Relaxed structures: Ba2SrCr2O8

One point defect at a time was put into Ba2SrCr2O8: O vacancy (site 4 of 4); Cr vacancy (site 2 of 2). The perfect cell has 26 atoms. Its lattice was held, and the atoms relaxed.

Ba2SrCr2O8 (R3m), spin-polarized, relaxed in r2SCAN:
{"group": "R3m", "cell": {"a": 5.679, "c": 20.967}, "sites": [["Ba", "3a", 0, 0, 0.0005], ["Ba", "3a", 0, 0, 0.7949], ["Cr", "3a", 0, 0, 0.2037], ["Cr", "3a", 0, 0, 0.3875], ["O", "3a", 0, 0, 0.1238], ["O", "3a", 0, 0, 0.4685], ["O", "9b", 0.0093, 0.5047, 0.0251], ["O", "9b", 0.1713, 0.3427, 0.8978], ["Sr", "3a", 0, 0, 0.5895]]}

Ba2SrCr2O8 (R3m), spin-polarized, relaxed in PBEsol:
{"group": "R3m", "cell": {"a": 5.626, "c": 20.823}, "sites": [["Ba", "3a", 0, 0, 0.205], ["Ba", "3a", 0, 0, 0.9996], ["Cr", "3a", 0, 0, 0.6123], ["Cr", "3a", 0, 0, 0.7965], ["O", "3a", 0, 0, 0.5309], ["O", "3a", 0, 0, 0.877], ["O", "9b", 0.0064, 0.5032, 0.4354], ["O", "9b", 0.1701, 0.3403, 0.3083], ["Sr", "3a", 0, 0, 0.4105]]}

A neutral O vacancy (site 4 of 4) in Ba2SrCr2O8 (R3m), 26-atom cell, spin-polarized, relaxed in r2SCAN:
25
Lattice="-2.8395 4.9181 0 2.8395 4.9181 0 0 -3.2787 -13.9779" pbc="T T T"
Ba -2.797 1.615 -13.975
O -1.423 4.1 -13.492
O -1.35 -0.799 -13.418
O 0.017 1.569 -13.418
Cr 0.052 -0.03 -12.843
O 0.268 6.403 -11.361
Ba -0.065 3.316 -11.277
O 0.222 -0.128 -11.156
Cr 0.043 6.533 -9.71
O 1.497 2.414 -9.205
O -1.409 2.382 -9.051
O 0.072 4.948 -9.051
Sr 0.03 -0.017 -8.665
Ba -0.182 3.384 -6.951
O 1.167 0.908 -6.516
O 2.637 3.454 -6.516
Cr -0.389 6.782 -5.776
O 0.283 3.115 -4.389
Ba -0.19 0.11 -4.27
O 0.216 6.433 -4.163
Cr 0.002 3.277 -2.733
O -1.405 4.09 -2.243
O -0.066 1.704 -2.097
O 1.33 4.123 -2.097
Sr 0.05 6.529 -1.688

A neutral O vacancy (site 4 of 4) in Ba2SrCr2O8 (R3m), 26-atom cell, spin-polarized, relaxed in PBEsol:
25
Lattice="-2.8128 4.8719 0 2.8128 4.8719 0 0 -3.2479 -13.8823" pbc="T T T"
Ba -2.763 1.595 -13.873
O -1.397 4.054 -13.403
O 0.036 1.568 -13.342
O 1.473 4.057 -13.342
Cr 0.052 -0.03 -12.762
O 0.164 6.401 -11.302
Ba -0.03 3.265 -11.2
O 0.146 -0.084 -11.07
Cr 0.037 6.474 -9.63
O 1.455 2.408 -9.125
O -1.384 2.367 -8.993
O 0.071 4.888 -8.993
Sr 0.025 -0.015 -8.618
Ba -0.178 3.351 -6.909
O 1.174 0.885 -6.467
O 2.634 3.413 -6.467
Cr -0.398 6.726 -5.707
O 0.293 3.079 -4.385
Ba -0.191 0.11 -4.235
O 0.226 6.365 -4.121
Cr 0.022 3.235 -2.718
O -1.396 4.054 -2.266
O -0.034 1.672 -2.066
O 1.348 4.065 -2.066
Sr 0.051 6.467 -1.658

A neutral Cr vacancy (site 2 of 2) in Ba2SrCr2O8 (R3m), 26-atom cell, spin-polarized, relaxed in r2SCAN:
25
Lattice="-2.8395 4.9181 0 2.8395 4.9181 0 0 -3.2787 -13.9779" pbc="T T T"
O -1.341 -0.774 -13.284
O 1.341 -0.774 -13.284
O 0 1.548 -13.284
Cr 0 0 -12.745
O 0 6.557 -11.35
Ba 0 3.279 -11.199
O 0 0 -11.078
Cr 0 6.557 -9.69
O -1.459 2.437 -9.122
O 1.459 2.437 -9.122
O 0 4.963 -9.122
Sr 0 0 -8.569
Ba 0 3.279 -6.897
O -1.354 5.775 -6.574
O 1.354 5.775 -6.574
O 0 8.121 -6.574
Cr 0 6.557 -5.997
O 0 3.279 -4.633
O 0 6.557 -4.374
Ba 0 0 -4.149
O 0 1.534 -2.068
O -1.511 4.151 -2.068
O 1.511 4.151 -2.068
Sr 0 6.557 -1.924
Ba 0 0 -0.074

A neutral Cr vacancy (site 2 of 2) in Ba2SrCr2O8 (R3m), 26-atom cell, spin-polarized, relaxed in PBEsol:
25
Lattice="-2.8128 4.8719 0 2.8128 4.8719 0 0 -3.2479 -13.8823" pbc="T T T"
O 0 1.552 -13.201
O -1.469 4.096 -13.201
O 1.469 4.096 -13.201
Cr 0 0 -12.655
O 0 6.496 -11.282
Ba 0 3.248 -11.153
O 0 0 -10.98
Cr 0 6.496 -9.633
O -1.443 2.415 -9.071
O 1.443 2.415 -9.071
O 0 4.914 -9.071
Sr 0 0 -8.498
Ba 0 3.248 -6.769
O -1.351 5.716 -6.541
O 1.351 5.716 -6.541
O 0 8.056 -6.541
Cr 0 6.496 -5.957
O 0 3.248 -4.569
O 0 6.496 -4.337
Ba 0 0 -4.088
O 0 1.519 -2.058
O -1.497 4.112 -2.058
O 1.497 4.112 -2.058
Sr 0 6.496 -1.91
Ba 0 0 -0.111
